Relaxed structures: In0.5Ga0.5Sb/In0.0625Al0.625Ga0.3125Sb on In0.25Al0.75Sb(001)

Each layer is strained to the substrate's lattice, and an alloy is one quasirandom cell.

Bulk In0.0625Al0.625Ga0.3125Sb, strained in its (001) plane (In0.0625Al0.625Ga0.3125Sb), relaxed in r2SCAN+rVV10:
{"group": "Pm", "cell": {"a": 8.846, "b": 8.846, "c": 12.176, "beta": 90.0}, "sites": [["Al", "1a", 0.2503, 0, 0.8123], ["Al", "1a", 0.7493, 0, 0.3129], ["Al", "1a", 0.7498, 0, 0.812], ["Al", "1b", 0.7499, 0.5, 0.8118], ["Al", "2c", 0.5011, 0.2487, 0.0611], ["Al", "2c", 0.9987, 0.2487, 0.0613], ["Al", "2c", 0.9988, 0.2488, 0.564], ["Ga", "1a", 0.2509, 0, 0.3132], ["Ga", "1b", 0.2506, 0.5, 0.8119], ["Ga", "1b", 0.749, 0.5, 0.3132], ["Ga", "2c", 0.5013, 0.2487, 0.5637], ["In", "1b", 0.2505, 0.5, 0.3128], ["Sb", "1a", 0.0013, 0, 0.1884], ["Sb", "1a", 0.4988, 0, 0.1877], ["Sb", "1a", 0.5013, 0, 0.6881], ["Sb", "1a", 0.9988, 0, 0.6889], ["Sb", "1b", 0.0014, 0.5, 0.6876], ["Sb", "1b", 0.4989, 0.5, 0.6866], ["Sb", "1b", 0.51, 0.5, 0.1821], ["Sb", "1b", 0.9895, 0.5, 0.1828], ["Sb", "2c", 0.2501, 0.2513, 0.9371], ["Sb", "2c", 0.251, 0.2402, 0.4431], ["Sb", "2c", 0.749, 0.251, 0.4378], ["Sb", "2c", 0.7498, 0.2487, 0.9358]]}

A superlattice of the two layers (15 Al, 19 Ga, 14 In and 48 Sb atoms), relaxed in r2SCAN:
96
Lattice="8.8459 0 0 0 8.8459 0 0 0 37.3977" pbc="T T T"
Ga 4.455 4.456 0.756
Ga 8.809 4.462 0.753
Ga 4.462 8.808 0.767
In 8.812 8.809 0.826
Sb 2.21 4.423 2.191
Sb 2.333 0.003 2.32
Sb 6.629 4.521 2.305
Sb 6.515 8.741 2.434
In 6.594 2.249 3.967
In 2.26 2.258 3.963
In 2.25 6.592 3.958
Ga 6.587 6.588 3.96
Sb 8.741 6.629 5.485
Sb 0.005 2.206 5.603
Sb 4.523 6.527 5.613
Sb 4.426 2.319 5.73
In 8.812 4.458 7.244
In 8.804 8.8 7.248
Ga 4.463 4.462 7.264
In 4.458 8.809 7.253
Sb 2.311 4.528 8.792
Sb 6.539 4.426 8.902
Sb 2.208 8.738 8.903
Sb 6.631 0.003 9.013
In 2.247 2.246 10.429
Ga 2.249 6.595 10.437
Ga 6.604 6.602 10.443
Ga 6.598 2.249 10.45
Sb 0.003 6.528 11.876
Sb 8.75 2.321 11.974
Sb 4.428 6.628 11.99
Sb 4.519 2.212 12.087
Ga 4.453 4.452 13.538
Ga 8.812 4.458 13.522
Ga 4.461 8.812 13.533
In 8.817 8.816 13.498
Sb 2.3 0.001 15.045
Sb 2.206 4.427 14.973
Sb 6.635 4.518 15.077
Sb 6.555 8.749 15.149
In 2.23 2.235 16.711
In 6.618 2.229 16.716
In 2.225 6.616 16.715
Ga 6.615 6.614 16.697
Sb 4.53 6.615 18.326
Sb 8.736 6.634 18.29
Sb 0.003 2.209 18.408
Sb 4.422 2.225 18.445
Al 4.459 4.457 19.894
Al 8.808 4.457 19.85
Al 4.459 8.808 19.865
Al 8.808 8.809 19.856
Sb 2.2 4.541 21.314
Sb 2.208 8.725 21.312
Sb 6.636 0.003 21.434
Sb 6.645 4.42 21.436
In 2.207 2.213 22.876
Ga 6.638 2.216 22.942
Ga 2.206 6.629 22.938
Al 6.638 6.631 22.952
Sb 4.494 2.22 24.497
Sb 8.774 2.219 24.503
Sb 0.012 6.63 24.46
Sb 4.409 6.628 24.453
Ga 4.43 4.432 25.976
Ga 8.838 4.432 25.979
Al 4.429 8.841 25.979
Al 8.839 8.841 25.982
Sb 2.21 0.013 27.486
Sb 2.211 4.415 27.477
Sb 6.634 4.433 27.488
Sb 6.635 8.839 27.494
Ga 2.209 2.216 28.994
Al 6.636 2.212 28.998
Al 2.209 6.637 28.995
Al 6.636 6.636 28.995
Sb 0.011 2.213 30.518
Sb 4.411 2.206 30.507
Sb 4.432 6.641 30.498
Sb 8.835 6.633 30.509
Al 4.429 4.43 31.998
Al 8.837 4.43 32.031
Al 4.43 8.84 32.031
Al 8.838 8.84 32.032
Sb 6.615 4.412 33.54
Sb 2.228 4.495 33.493
Sb 2.211 8.766 33.521
Sb 6.634 0.018 33.569
In 2.225 2.22 35.128
Ga 6.615 2.23 35.082
Ga 2.231 6.616 35.077
Al 6.625 6.625 35.059
Sb 0.006 6.564 36.541
Sb 4.426 6.634 36.603
Sb 4.534 2.207 36.718
Sb 8.729 2.285 36.659
